Relaxed structures from a DFT study of C substituting for Si at the coincidence interface of Si-terminated CoSi2(111) with N-terminated WC-type TaN(0001)

They can include metastable forms and reference structures, such as a clean host or a free molecule. Learned potentials proposed many of the starting structures, and made any amorphous part.

A periodic cell (CCo35N48Si69Ta36), relaxed in r2SCAN with the first 45 atoms held:
189
Lattice="9.3964 3.255 0 -7.5171 6.51 0 -0.7754 0.2275 25.0582" pbc="T T T"
Ta 1.243 6.477 20.294
Ta -1.62 7.061 20.345
Ta -4.402 7.584 20.32
Ta 0.317 9.251 20.282
Ta 0.34 1.654 20.4
Ta -2.516 2.176 20.389
Ta 5.021 3.206 20.403
Ta 2.19 3.766 20.399
Ta -0.641 4.386 20.411
Ta -3.502 4.877 20.402
Ta -6.312 5.417 20.385
Ta 4.037 5.917 20.4
N -1.221 1.073 21.616
N 5.325 4.849 21.649
N 1.466 8.096 21.562
N -2.223 3.815 21.657
N -5.101 4.271 21.656
N -0.349 6.086 21.668
N -5.903 7.038 21.727
N -1.121 8.677 21.718
N 3.455 2.626 21.77
N 0.604 3.313 21.799
N 2.375 5.402 21.755
N -3.159 6.54 21.75
Si 0.085 7.573 22.545
Si -4.241 7.507 22.83
Si 1.646 4.193 22.98
Si -0.588 0.895 23.198
Si -2.207 4.074 23.346
Si 5.314 4.475 23.313
Si 3.679 7.435 23.266
Co -2.213 6.383 23.612
Co -6.064 6.495 23.664
Co 6.92 2.899 23.793
Co 3.489 3.047 23.754
Co 1.75 6.306 23.801
Co -0.223 3.015 23.899
Co -4.011 3.235 24.411
Si -0.274 5.268 24.539
Si -4.089 5.486 24.519
Si 1.522 8.485 24.531
Si -2.158 1.924 24.7
Si 1.625 2.029 24.684
Si 3.479 5.184 24.723
Si -2.314 8.387 24.719
Si -1.389 6.022 0.986
Si 2.334 6.045 1.032
Si -5.22 6.063 0.992
Si 0.4 9.253 1.048
Si 0.464 2.777 1.109
Si 4.199 2.785 1.095
Si 6.046 5.926 1.456
Co -3.303 4.911 1.694
Co 0.453 4.957 1.784
Co 2.311 8.221 1.76
Co -1.422 1.642 1.888
Co 2.341 1.669 1.866
Co 4.144 4.912 1.933
Co -1.468 8.155 1.869
Si 0.465 0.593 2.639
Si -1.403 3.862 2.625
Si -3.33 7.063 2.622
Si 0.448 7.113 2.595
Si 4.16 7.145 2.614
Si 2.278 3.834 2.667
Si 6.064 3.783 2.698
Si -3.314 4.917 4.079
Si 0.441 4.932 4.12
Si 2.322 8.211 4.107
Si -1.467 1.651 4.183
Si 2.3 1.672 4.167
Si 4.172 4.918 4.212
Si -1.464 8.17 4.167
Co 0.414 0.606 4.944
Co -1.438 3.822 4.907
Co -3.351 7.076 4.907
Co 0.46 7.116 4.879
Co 4.202 7.126 4.89
Co 2.293 3.828 4.969
Co 6.043 3.823 4.978
Si -1.438 6.016 5.586
Si 4.167 2.735 5.743
Si -5.234 6.019 5.707
Si 2.329 6.02 5.668
Si 6.054 6.013 5.698
Si 0.425 9.269 5.703
Si 0.434 2.76 5.764
Si 0.46 7.12 7.135
Si 0.407 0.61 7.211
Si -1.45 3.825 7.167
Si 6.023 3.825 7.234
Si -3.394 7.122 7.188
Si 4.175 7.106 7.169
Si 2.338 3.81 7.251
Co -1.448 6.035 7.852
Co -3.36 2.771 8.043
Co 2.348 6.024 7.978
Co 4.179 2.727 8.124
Co -5.298 6.045 8.053
Co 0.417 9.263 8.068
Co 0.443 2.764 8.198
Si -3.348 4.986 8.466
Si 0.441 4.991 8.493
Si -1.484 1.694 8.609
Si -1.458 8.124 8.716
Si 2.257 8.116 8.79
Si 2.333 1.662 8.948
Si 4.164 4.895 8.854
C 0.397 8.638 9.823
Si -1.452 5.821 10.085
Si 6.147 5.649 10.302
Si 2.265 5.831 10.261
Si -5.316 5.974 10.308
Si 0.267 2.138 10.434
Si 4.261 2.646 10.42
Co 7.846 3.802 10.574
Co 0.401 4.377 10.606
Co -3.392 4.709 10.601
Co -1.046 8.084 10.967
Co 1.665 8.008 11.074
Co 4.203 4.923 11.241
Co 2.435 1.496 11.42
Si -1.594 3.729 11.587
Si -3.179 6.765 11.57
Si 4.032 7.173 11.594
Si 0.246 6.296 11.727
Si 6.073 3.629 12.02
Si 1.948 3.817 12.235
Si -7.56 6.635 12.331
N 5.322 4.788 13.118
N -6.072 7.08 13.144
N -1.269 8.74 13.136
N 3.222 2.732 13.188
N -2.103 3.776 13.225
N -5.063 4.299 13.24
N 1.582 8.243 13.167
N -1.219 1.03 13.272
N 2.442 5.279 13.256
N -0.307 5.997 13.301
N -3.126 6.509 13.25
N 0.671 3.302 13.39
Ta -2.511 2.152 14.509
Ta 4.934 3.213 14.517
Ta -3.455 4.856 14.494
Ta -6.249 5.407 14.542
Ta 4.069 5.912 14.509
Ta 1.283 6.543 14.525
Ta -1.592 7.073 14.524
Ta -4.447 7.583 14.499
Ta 0.292 1.675 14.6
Ta -0.624 4.364 14.582
Ta 0.27 9.21 14.563
Ta 2.176 3.794 14.717
N -1.277 1.09 16.039
N -2.212 3.788 16.008
N -5.019 4.314 15.997
N 5.305 4.864 16.004
N -0.32 5.982 16.015
N -3.156 6.497 15.984
N -5.973 7.055 16.024
N 1.561 8.138 16.013
N -1.287 8.679 16.01
N 3.43 2.681 16.055
N 0.599 3.26 16.102
N 2.508 5.439 16.055
Ta -3.466 4.871 17.448
Ta -6.276 5.417 17.449
Ta 1.238 6.51 17.441
Ta -1.591 7.047 17.436
Ta -4.403 7.578 17.444
Ta 0.294 9.224 17.439
Ta 0.292 1.627 17.487
Ta -2.528 2.171 17.459
Ta 4.996 3.249 17.459
Ta 2.179 3.793 17.512
Ta -0.656 4.343 17.482
Ta 4.064 5.96 17.463
N 1.554 8.134 18.847
N -1.261 1.105 18.887
N 3.443 2.702 18.905
N 0.607 3.269 18.93
N -2.218 3.807 18.919
N -5.041 4.327 18.907
N 5.312 4.865 18.913
N 2.496 5.41 18.895
N -0.342 5.976 18.873
N -3.159 6.492 18.879
N -5.975 7.041 18.897
N -1.271 8.673 18.868

A periodic cell (CCo35N48Si69Ta36), relaxed in r2SCAN with the first 45 atoms held:
189
Lattice="9.3964 3.255 0 -7.5171 6.51 0 -0.7754 0.2275 25.0582" pbc="T T T"
Ta 1.243 6.477 20.294
Ta -1.62 7.061 20.345
Ta -4.402 7.584 20.32
Ta 0.317 9.251 20.282
Ta 0.34 1.654 20.4
Ta -2.516 2.176 20.389
Ta 5.021 3.206 20.403
Ta 2.19 3.766 20.399
Ta -0.641 4.386 20.411
Ta -3.502 4.877 20.402
Ta -6.312 5.417 20.385
Ta 4.037 5.917 20.4
N -1.221 1.073 21.616
N 5.325 4.849 21.649
N 1.466 8.096 21.562
N -2.223 3.815 21.657
N -5.101 4.271 21.656
N -0.349 6.086 21.668
N -5.903 7.038 21.727
N -1.121 8.677 21.718
N 3.455 2.626 21.77
N 0.604 3.313 21.799
N 2.375 5.402 21.755
N -3.159 6.54 21.75
Si 0.085 7.573 22.545
Si -4.241 7.507 22.83
Si 1.646 4.193 22.98
Si -0.588 0.895 23.198
Si -2.207 4.074 23.346
Si 5.314 4.475 23.313
Si 3.679 7.435 23.266
Co -2.213 6.383 23.612
Co -6.064 6.495 23.664
Co 6.92 2.899 23.793
Co 3.489 3.047 23.754
Co 1.75 6.306 23.801
Co -0.223 3.015 23.899
Co -4.011 3.235 24.411
Si -0.274 5.268 24.539
Si -4.089 5.486 24.519
Si 1.522 8.485 24.531
Si -2.158 1.924 24.7
Si 1.625 2.029 24.684
Si 3.479 5.184 24.723
Si -2.314 8.387 24.719
Si -1.392 6.046 0.998
Si -5.22 6.09 0.996
Si 2.337 6.067 1.037
Si 0.469 2.809 1.108
Si 4.208 2.807 1.097
Si 7.924 2.766 1.053
Si 6.051 5.965 1.463
Co -3.313 4.949 1.712
Co 0.45 4.987 1.799
Co 2.315 8.241 1.774
Co -1.415 1.678 1.895
Co 2.348 1.705 1.871
Co 4.154 4.94 1.939
Co -1.456 8.186 1.884
Si 0.474 0.624 2.629
Si -1.409 3.903 2.642
Si -3.324 7.105 2.641
Si 0.454 7.142 2.63
Si 6.075 3.823 2.707
Si 2.28 3.874 2.675
Si 4.161 7.17 2.65
Si -3.322 4.986 4.109
Si 0.433 4.989 4.146
Si 2.324 8.246 4.129
Si -1.453 1.728 4.199
Si 2.325 1.746 4.179
Si 4.183 4.983 4.225
Si -1.43 8.237 4.195
Co 0.435 0.659 4.916
Co -1.461 3.907 4.928
Co -3.312 7.156 4.927
Co 0.467 7.154 4.929
Co 4.203 7.165 4.944
Co 2.3 3.919 4.978
Co 6.064 3.91 4.989
Si 0.424 2.831 5.718
Si 4.183 2.832 5.743
Si -5.208 6.09 5.662
Si -1.424 6.082 5.687
Si 0.446 9.327 5.693
Si -3.325 2.826 5.777
Si 2.324 6.087 5.776
Si 0.395 0.701 7.212
Si -1.43 3.906 7.215
Si -3.313 7.248 7.211
Si 0.467 7.181 7.229
Si 4.173 7.161 7.235
Si 6.064 3.942 7.267
Si 2.316 3.963 7.273
Co -5.242 6.142 7.943
Co 0.435 2.874 8.037
Co -1.411 6.101 7.995
Co 0.418 9.346 7.988
Co 4.191 2.891 8.09
Co 2.33 6.121 8.149
Co -3.321 2.832 8.174
Si -3.346 5.081 8.443
Si -1.38 1.722 8.848
Si 2.31 1.78 8.771
Si -1.459 8.272 8.803
Si 2.314 8.309 8.823
Si 0.457 5.021 8.872
Si 4.162 5.021 8.971
Si -5.169 6.095 10.191
Si 0.394 9.276 10.209
Si 0.476 2.905 10.302
Si -1.389 6.131 10.252
Si 4.219 2.888 10.389
Si 6.141 5.815 10.417
Si 2.282 6.153 10.445
Co -3.282 4.846 10.563
Co 2.324 1.709 11.026
Co -1.413 8.281 11.138
Co -1.166 1.51 11.212
Co 2.32 8.553 11.185
Co 0.312 5.023 11.26
Co 4.19 5.077 11.459
Si -3.248 6.931 11.577
Si 4.28 7.318 11.604
Si -1.581 3.8 11.653
C -6.252 6.881 11.882
Si 0.419 7.215 11.977
Si 2.203 3.715 12.215
Si 6.465 3.788 12.255
N -0.228 5.988 13.135
N 1.49 8.075 13.12
N -1.28 8.729 13.134
N -1.388 1.061 13.152
N 5.32 4.768 13.155
N 2.543 5.226 13.235
N -3.191 6.528 13.243
N -6.028 6.991 13.179
N 3.31 2.707 13.29
N 0.743 3.275 13.296
N -2.152 3.793 13.274
N -5.014 4.319 13.284
Ta 0.24 1.624 14.483
Ta -0.602 4.353 14.531
Ta -3.451 4.874 14.524
Ta -6.311 5.367 14.521
Ta 4.075 5.909 14.52
Ta 1.297 6.46 14.529
Ta -1.575 7.046 14.484
Ta -4.432 7.575 14.539
Ta 0.299 9.196 14.516
Ta -2.529 2.179 14.553
Ta 4.945 3.202 14.553
Ta 2.179 3.764 14.714
N -1.281 1.082 16.002
N -2.2 3.795 16.014
N -5.028 4.316 16
N 5.302 4.856 16.027
N -0.318 5.957 15.996
N -3.148 6.494 15.992
N -5.996 7.035 15.989
N 1.546 8.114 15.992
N -1.273 8.657 15.998
N 3.43 2.674 16.073
N 0.583 3.237 16.061
N 2.513 5.414 16.06
Ta -6.283 5.41 17.438
Ta 1.236 6.497 17.436
Ta -1.587 7.037 17.427
Ta -4.411 7.568 17.447
Ta 0.294 9.214 17.422
Ta 0.288 1.615 17.454
Ta -2.525 2.165 17.463
Ta 4.998 3.239 17.467
Ta 2.174 3.779 17.508
Ta -0.653 4.332 17.467
Ta -3.467 4.867 17.455
Ta 4.062 5.953 17.47
N 1.552 8.129 18.841
N -1.257 1.099 18.877
N 3.442 2.696 18.905
N 0.604 3.258 18.921
N -2.216 3.805 18.917
N -5.046 4.326 18.907
N 5.312 4.861 18.915
N 2.494 5.402 18.893
N -0.342 5.969 18.868
N -3.157 6.49 18.878
N -5.981 7.037 18.889
N -1.267 8.666 18.865

A periodic cell (CCo35N48Si69Ta36), relaxed in r2SCAN with the first 45 atoms held:
189
Lattice="9.3964 3.255 0 -7.5171 6.51 0 -0.7754 0.2275 25.0582" pbc="T T T"
Ta 1.243 6.477 20.294
Ta -1.62 7.061 20.345
Ta -4.402 7.584 20.32
Ta 0.317 9.251 20.282
Ta 0.34 1.654 20.4
Ta -2.516 2.176 20.389
Ta 5.021 3.206 20.403
Ta 2.19 3.766 20.399
Ta -0.641 4.386 20.411
Ta -3.502 4.877 20.402
Ta -6.312 5.417 20.385
Ta 4.037 5.917 20.4
N -1.221 1.073 21.616
N 5.325 4.849 21.649
N 1.466 8.096 21.562
N -2.223 3.815 21.657
N -5.101 4.271 21.656
N -0.349 6.086 21.668
N -5.903 7.038 21.727
N -1.121 8.677 21.718
N 3.455 2.626 21.77
N 0.604 3.313 21.799
N 2.375 5.402 21.755
N -3.159 6.54 21.75
Si 0.085 7.573 22.545
Si -4.241 7.507 22.83
Si 1.646 4.193 22.98
Si -0.588 0.895 23.198
Si -2.207 4.074 23.346
Si 5.314 4.475 23.313
Si 3.679 7.435 23.266
Co -2.213 6.383 23.612
Co -6.064 6.495 23.664
Co 6.92 2.899 23.793
Co 3.489 3.047 23.754
Co 1.75 6.306 23.801
Co -0.223 3.015 23.899
Co -4.011 3.235 24.411
Si -0.274 5.268 24.539
Si -4.089 5.486 24.519
Si 1.522 8.485 24.531
Si -2.158 1.924 24.7
Si 1.625 2.029 24.684
Si 3.479 5.184 24.723
Si -2.314 8.387 24.719
Si -5.213 6.04 0.996
Si -1.381 6.001 0.989
Si 2.343 6.016 1.037
Si 0.474 2.746 1.114
Si 4.208 2.761 1.1
Si 0.412 9.225 1.051
Si 6.071 5.889 1.455
Co -3.293 4.881 1.695
Co 0.461 4.926 1.792
Co 2.325 8.186 1.769
Co -1.398 1.602 1.908
Co 2.354 1.64 1.874
Co 4.16 4.885 1.943
Co -1.458 8.128 1.879
Si -1.391 3.824 2.634
Si -3.316 7.025 2.643
Si 0.46 7.079 2.603
Si 4.179 7.108 2.636
Si 0.488 0.551 2.659
Si 2.293 3.8 2.676
Si 6.08 3.751 2.712
Si -3.3 4.861 4.097
Si 0.459 4.862 4.134
Si 2.341 8.139 4.12
Si -1.426 1.581 4.212
Si 2.329 1.61 4.181
Si 4.189 4.864 4.229
Si -1.441 8.114 4.186
Co -1.423 3.76 4.922
Co -3.328 7.012 4.937
Co 0.481 7.039 4.886
Co 4.217 7.064 4.927
Co 0.464 0.512 4.969
Co 2.317 3.764 4.981
Co 6.062 3.774 4.995
Si -1.405 5.951 5.61
Si 2.338 5.948 5.704
Si 6.081 5.947 5.732
Si 0.447 9.192 5.697
Si 0.456 2.669 5.754
Si 4.194 2.675 5.774
Si -5.197 5.945 5.775
Si -1.38 3.688 7.204
Si 0.507 7.032 7.183
Si 4.166 7.004 7.21
Si -3.326 7.052 7.214
Si 0.46 0.482 7.264
Si 2.335 3.709 7.274
Si 6.055 3.749 7.278
Co -1.359 5.939 7.869
Co 2.355 5.886 8.024
Co 0.436 9.188 7.992
Co 0.465 2.619 8.118
Co 6.037 5.929 8.088
Co 4.193 2.625 8.153
Co -5.209 5.905 8.178
Si -3.217 4.881 8.352
Si 0.451 4.824 8.712
Si -1.448 1.564 8.833
Si -1.418 8.043 8.803
Si 2.243 8.027 8.839
Si 4.164 4.775 8.894
Si 2.318 1.575 8.99
Si -1.536 5.814 10.117
Si 0.355 9.171 10.216
Si 6.025 5.721 10.327
Si 2.327 5.785 10.298
Si 0.423 2.55 10.436
Si 4.231 2.581 10.449
Co -3.549 4.753 10.447
Si -5.513 5.95 10.421
Co 0.327 4.828 10.947
Co -1.496 1.455 11.158
Co -1.269 7.834 11.165
Co 1.947 7.902 11.186
Co 4.202 4.842 11.32
Co 2.376 1.498 11.475
Si -1.755 3.741 11.572
Si -3.309 6.696 11.591
Si 4.126 7.11 11.64
C -0.341 6.317 11.883
Si 6.059 3.625 11.985
Si 2.039 3.807 12.208
Si -7.478 6.614 12.273
N 5.299 4.787 13.142
N 1.607 8.255 13.144
N -1.276 8.765 13.115
N -1.212 1.077 13.152
N 3.236 2.746 13.215
N -2.15 3.835 13.244
N -0.342 6.05 13.172
N -6.058 7.107 13.158
N 0.668 3.344 13.322
N -5.034 4.3 13.278
N 2.452 5.288 13.27
N -3.158 6.496 13.277
Ta -2.518 2.17 14.495
Ta 4.935 3.228 14.53
Ta -3.46 4.875 14.527
Ta -6.256 5.424 14.55
Ta 4.056 5.922 14.524
Ta 1.273 6.557 14.47
Ta -1.606 7.109 14.517
Ta -4.447 7.605 14.513
Ta 0.285 9.232 14.517
Ta 0.288 1.694 14.569
Ta -0.632 4.374 14.55
Ta 2.16 3.807 14.708
N -1.28 1.103 16.009
N -2.211 3.798 16.004
N -5.027 4.325 16.01
N 5.304 4.873 16.005
N 2.499 5.45 16.049
N -0.325 5.997 15.985
N -3.159 6.513 15.993
N -5.978 7.07 16.022
N 1.557 8.149 15.99
N -1.28 8.694 15.995
N 3.425 2.696 16.058
N 0.589 3.274 16.082
Ta -6.281 5.426 17.447
Ta 1.232 6.52 17.425
Ta -1.589 7.056 17.429
Ta -4.407 7.588 17.448
Ta 0.294 9.234 17.422
Ta 0.288 1.637 17.474
Ta -2.528 2.178 17.453
Ta 4.995 3.257 17.459
Ta 2.174 3.802 17.507
Ta -0.658 4.354 17.469
Ta -3.469 4.879 17.456
Ta 4.059 5.967 17.466
N 1.55 8.137 18.84
N -1.262 1.108 18.881
N 3.441 2.707 18.903
N 0.603 3.272 18.924
N -2.217 3.811 18.915
N -5.045 4.332 18.907
N 5.312 4.87 18.912
N 2.492 5.415 18.892
N -0.342 5.981 18.867
N -3.157 6.498 18.878
N -5.979 7.047 18.894
N -1.269 8.678 18.863

A periodic cell (CCo35N48Si69Ta36), relaxed in r2SCAN with the first 45 atoms held:
189
Lattice="9.3964 3.255 0 -7.5171 6.51 0 -0.7754 0.2275 25.0582" pbc="T T T"
Ta 1.243 6.477 20.294
Ta -1.62 7.061 20.345
Ta -4.402 7.584 20.32
Ta 0.317 9.251 20.282
Ta 0.34 1.654 20.4
Ta -2.516 2.176 20.389
Ta 5.021 3.206 20.403
Ta 2.19 3.766 20.399
Ta -0.641 4.386 20.411
Ta -3.502 4.877 20.402
Ta -6.312 5.417 20.385
Ta 4.037 5.917 20.4
N -1.221 1.073 21.616
N 5.325 4.849 21.649
N 1.466 8.096 21.562
N -2.223 3.815 21.657
N -5.101 4.271 21.656
N -0.349 6.086 21.668
N -5.903 7.038 21.727
N -1.121 8.677 21.718
N 3.455 2.626 21.77
N 0.604 3.313 21.799
N 2.375 5.402 21.755
N -3.159 6.54 21.75
Si 0.085 7.573 22.545
Si -4.241 7.507 22.83
Si 1.646 4.193 22.98
Si -0.588 0.895 23.198
Si -2.207 4.074 23.346
Si 5.314 4.475 23.313
Si 3.679 7.435 23.266
Co -2.213 6.383 23.612
Co -6.064 6.495 23.664
Co 6.92 2.899 23.793
Co 3.489 3.047 23.754
Co 1.75 6.306 23.801
Co -0.223 3.015 23.899
Co -4.011 3.235 24.411
Si -0.274 5.268 24.539
Si -4.089 5.486 24.519
Si 1.522 8.485 24.531
Si -2.158 1.924 24.7
Si 1.625 2.029 24.684
Si 3.479 5.184 24.723
Si -2.314 8.387 24.719
Si -5.21 6.034 0.997
Si -1.378 5.997 0.989
Si 2.345 6.01 1.038
Si 0.481 2.743 1.115
Si 4.214 2.757 1.099
Si 0.413 9.22 1.052
Si 6.076 5.886 1.454
Co -3.291 4.876 1.695
Co 0.466 4.923 1.793
Co 2.325 8.178 1.768
Co -1.395 1.602 1.903
Co 2.364 1.635 1.875
Co 4.166 4.881 1.94
Co -1.454 8.119 1.882
Si 0.492 0.545 2.642
Si -1.386 3.823 2.635
Si 0.462 7.071 2.619
Si 4.182 7.105 2.628
Si 6.087 3.743 2.704
Si 2.3 3.795 2.671
Si -3.309 7.018 2.652
Si -3.286 4.853 4.098
Si 0.469 4.856 4.139
Si 2.343 8.124 4.123
Si -1.424 1.586 4.205
Si 2.343 1.594 4.185
Si 4.21 4.847 4.227
Si -1.428 8.086 4.192
Co 0.457 0.512 4.933
Co -1.411 3.768 4.923
Co 0.483 7.016 4.913
Co 4.233 7.052 4.912
Co 6.085 3.747 4.978
Co 2.336 3.754 4.969
Co -3.31 6.991 4.953
Si 0.46 2.672 5.741
Si -5.196 5.938 5.747
Si -1.405 5.932 5.687
Si 2.361 5.939 5.699
Si 6.1 5.934 5.706
Si 0.463 9.172 5.704
Si 4.215 2.651 5.768
Si 0.45 0.494 7.214
Si -1.398 3.705 7.221
Si 0.495 6.978 7.209
Si 4.234 7.002 7.202
Si 2.373 3.706 7.256
Si 6.108 3.7 7.257
Si -3.318 6.989 7.25
Co -1.397 5.897 7.988
Co 2.404 5.882 8.008
Co 6.102 5.876 8.018
Co 0.482 9.14 8.01
Co 0.489 2.623 8.083
Co 4.237 2.616 8.125
Co -5.249 5.928 8.095
Si -3.303 4.812 8.629
Si 0.48 4.799 8.71
Si -1.395 1.544 8.806
Si 4.258 4.779 8.84
Si -1.399 8.036 8.83
Si 2.285 8.003 8.839
Si 2.359 1.608 8.93
Si 2.431 5.73 10.232
Si -1.475 5.827 10.239
Si 0.445 9.139 10.219
Si 6.158 5.769 10.27
Si -5.166 6.019 10.304
Si 0.515 2.614 10.402
Si 4.302 2.654 10.421
Co -3.399 4.721 10.811
Co 0.465 4.93 10.949
Co -1.376 1.42 11.138
Co -1.225 7.914 11.182
Co 4.319 4.911 11.25
Co 1.49 7.48 11.35
Co 2.454 1.558 11.385
Si -1.512 3.67 11.614
Si -3.202 6.853 11.63
Si 3.941 7.204 11.627
C -0.149 6.45 11.91
Si 6.138 3.671 12.001
Si 2.06 3.804 12.213
Si -7.491 6.525 12.281
N -1.22 1.065 13.146
N 5.312 4.808 13.124
N -6.071 7.077 13.129
N -1.272 8.786 13.131
N 3.248 2.751 13.2
N -2.139 3.815 13.218
N -0.323 6.073 13.199
N 1.568 8.251 13.188
N 0.673 3.332 13.314
N -5.067 4.316 13.256
N 2.452 5.291 13.279
N -3.151 6.521 13.29
Ta -2.518 2.177 14.494
Ta 4.931 3.237 14.52
Ta -0.63 4.388 14.541
Ta -3.461 4.877 14.51
Ta 4.058 5.928 14.51
Ta 1.274 6.559 14.501
Ta -1.601 7.107 14.525
Ta -4.455 7.604 14.508
Ta 0.272 9.239 14.542
Ta 0.285 1.687 14.552
Ta -6.258 5.427 14.558
Ta 2.157 3.807 14.707
N -1.281 1.109 16.012
N -2.212 3.806 15.996
N -5.027 4.328 16.005
N 5.301 4.878 16.002
N -0.327 5.996 15.994
N -3.162 6.513 15.99
N -5.981 7.071 16.02
N 1.553 8.153 16.005
N -1.285 8.698 16.003
N 3.423 2.696 16.052
N 0.584 3.274 16.075
N 2.498 5.45 16.051
Ta -6.282 5.428 17.45
Ta 1.232 6.52 17.433
Ta -1.593 7.058 17.432
Ta -4.408 7.589 17.445
Ta 0.291 9.237 17.43
Ta 0.287 1.639 17.471
Ta -2.529 2.182 17.451
Ta 4.993 3.26 17.457
Ta 2.172 3.802 17.505
Ta -0.659 4.354 17.467
Ta -3.47 4.881 17.45
Ta 4.058 5.969 17.463
N 1.55 8.139 18.843
N -1.263 1.111 18.881
N 3.44 2.708 18.902
N 0.603 3.272 18.923
N -2.218 3.812 18.914
N -5.044 4.332 18.906
N 5.311 4.871 18.91
N 2.493 5.415 18.891
N -0.344 5.981 18.868
N -3.159 6.498 18.877
N -5.98 7.049 18.893
N -1.272 8.68 18.864

A periodic cell (CCo35N48Si69Ta36), relaxed in r2SCAN with the first 45 atoms held:
189
Lattice="9.3964 3.255 0 -7.5171 6.51 0 -0.7754 0.2275 25.0582" pbc="T T T"
Ta 1.243 6.477 20.294
Ta -1.62 7.061 20.345
Ta -4.402 7.584 20.32
Ta 0.317 9.251 20.282
Ta 0.34 1.654 20.4
Ta -2.516 2.176 20.389
Ta 5.021 3.206 20.403
Ta 2.19 3.766 20.399
Ta -0.641 4.386 20.411
Ta -3.502 4.877 20.402
Ta -6.312 5.417 20.385
Ta 4.037 5.917 20.4
N -1.221 1.073 21.616
N 5.325 4.849 21.649
N 1.466 8.096 21.562
N -2.223 3.815 21.657
N -5.101 4.271 21.656
N -0.349 6.086 21.668
N -5.903 7.038 21.727
N -1.121 8.677 21.718
N 3.455 2.626 21.77
N 0.604 3.313 21.799
N 2.375 5.402 21.755
N -3.159 6.54 21.75
Si 0.085 7.573 22.545
Si -4.241 7.507 22.83
Si 1.646 4.193 22.98
Si -0.588 0.895 23.198
Si -2.207 4.074 23.346
Si 5.314 4.475 23.313
Si 3.679 7.435 23.266
Co -2.213 6.383 23.612
Co -6.064 6.495 23.664
Co 6.92 2.899 23.793
Co 3.489 3.047 23.754
Co 1.75 6.306 23.801
Co -0.223 3.015 23.899
Co -4.011 3.235 24.411
Si -0.274 5.268 24.539
Si -4.089 5.486 24.519
Si 1.522 8.485 24.531
Si -2.158 1.924 24.7
Si 1.625 2.029 24.684
Si 3.479 5.184 24.723
Si -2.314 8.387 24.719
Si -5.235 6.049 0.998
Si -1.406 6.013 0.992
Si 2.316 6.03 1.039
Si 0.452 2.762 1.116
Si 4.183 2.772 1.1
Si 0.386 9.238 1.057
Si 6.025 5.906 1.458
Co -3.321 4.894 1.707
Co 0.427 4.943 1.794
Co 2.296 8.203 1.777
Co -1.435 1.627 1.906
Co 2.325 1.65 1.882
Co 4.121 4.896 1.947
Co -1.49 8.142 1.883
Si -3.351 7.04 2.648
Si 0.424 7.096 2.616
Si 4.139 7.123 2.642
Si 0.445 0.571 2.669
Si -1.429 3.842 2.653
Si 2.25 3.815 2.682
Si 6.042 3.768 2.711
Si -3.351 4.882 4.113
Si 0.393 4.896 4.141
Si 2.276 8.172 4.137
Si -1.503 1.617 4.216
Si 2.263 1.631 4.193
Si 4.121 4.88 4.235
Si -1.499 8.138 4.193
Co -3.385 7.038 4.942
Co 0.408 7.067 4.904
Co 4.159 7.086 4.93
Co 0.375 0.563 4.985
Co -1.478 3.788 4.953
Co 2.231 3.788 4.981
Co 5.999 3.797 4.99
Si -5.272 5.978 5.748
Si -1.485 5.977 5.652
Si 2.276 5.987 5.695
Si 0.37 9.225 5.726
Si 0.374 2.707 5.822
Si 4.121 2.7 5.759
Si 6.016 5.975 5.753
Si -3.452 7.06 7.242
Si 0.369 7.06 7.192
Si 4.136 7.059 7.237
Si 0.315 0.545 7.287
Si -1.521 3.736 7.254
Si 2.251 3.762 7.254
Si 5.975 3.787 7.279
Co -1.555 5.957 7.928
Co 2.279 5.946 7.995
Co 0.315 9.184 8.038
Co 4.088 2.715 8.105
Co 5.998 5.949 8.092
Co -5.341 5.973 8.077
Co 0.394 2.69 8.255
Si 0.352 4.936 8.531
Si -3.434 4.888 8.737
Si -1.587 8.079 8.828
Si 2.179 8.078 8.829
Si -1.532 1.56 8.876
Si 4.122 4.875 8.887
Si 2.301 1.578 8.958
Si -1.518 5.829 10.179
Si 2.231 5.837 10.28
Si -5.468 5.942 10.337
Si 0.211 9.071 10.283
Si 4.101 2.742 10.378
Si 5.996 5.897 10.353
Si 0.509 2.29 10.554
Co 0.378 4.528 10.654
Co -3.45 5.013 10.992
Co 1.985 7.942 11.149
Co -1.53 1.407 11.184
Co -1.699 7.916 11.156
Co 4.141 4.955 11.307
Co 2.542 1.415 11.475
Si -1.575 3.689 11.606
Si 4.059 7.157 11.647
Si 0.2 6.578 11.661
C -3 6.658 11.857
Si 5.996 3.627 11.962
Si 2.023 3.785 12.185
Si -7.447 6.632 12.249
N 5.295 4.777 13.138
N 1.62 8.262 13.144
N -1.298 8.766 13.113
N -1.195 1.062 13.169
N 3.259 2.724 13.196
N -2.128 3.81 13.234
N 2.477 5.278 13.242
N -0.262 6.046 13.243
N -3.116 6.51 13.163
N -6.023 7.076 13.161
N 0.683 3.304 13.329
N -5.019 4.31 13.274
Ta -2.506 2.162 14.492
Ta 4.943 3.217 14.529
Ta -0.608 4.389 14.539
Ta -3.437 4.864 14.513
Ta -6.234 5.423 14.55
Ta 4.081 5.915 14.513
Ta 1.303 6.544 14.502
Ta -1.559 7.092 14.499
Ta -4.434 7.596 14.5
Ta 0.293 9.224 14.51
Ta 0.309 1.681 14.569
Ta 2.178 3.793 14.693
N -1.27 1.098 16.005
N -2.196 3.796 15.996
N -5.008 4.322 16.002
N 5.315 4.87 16.004
N 2.516 5.44 16.045
N -0.307 5.989 15.994
N -3.141 6.508 15.975
N -5.963 7.063 16.02
N 1.57 8.148 15.996
N -1.27 8.685 15.991
N 3.435 2.687 16.05
N 0.603 3.269 16.078
Ta -2.518 2.175 17.45
Ta -3.457 4.877 17.447
Ta -6.271 5.422 17.447
Ta 1.245 6.515 17.43
Ta -1.582 7.052 17.425
Ta -4.396 7.583 17.442
Ta 0.302 9.23 17.42
Ta 0.297 1.633 17.472
Ta 5.004 3.253 17.457
Ta 2.183 3.797 17.502
Ta -0.647 4.348 17.468
Ta 4.07 5.964 17.463
N 1.556 8.137 18.841
N -1.257 1.106 18.879
N 3.446 2.704 18.901
N 0.61 3.27 18.923
N -2.212 3.81 18.913
N -5.038 4.331 18.905
N 5.317 4.868 18.909
N 2.498 5.412 18.891
N -0.338 5.979 18.865
N -3.152 6.496 18.876
N -5.973 7.046 18.892
N -1.265 8.675 18.861
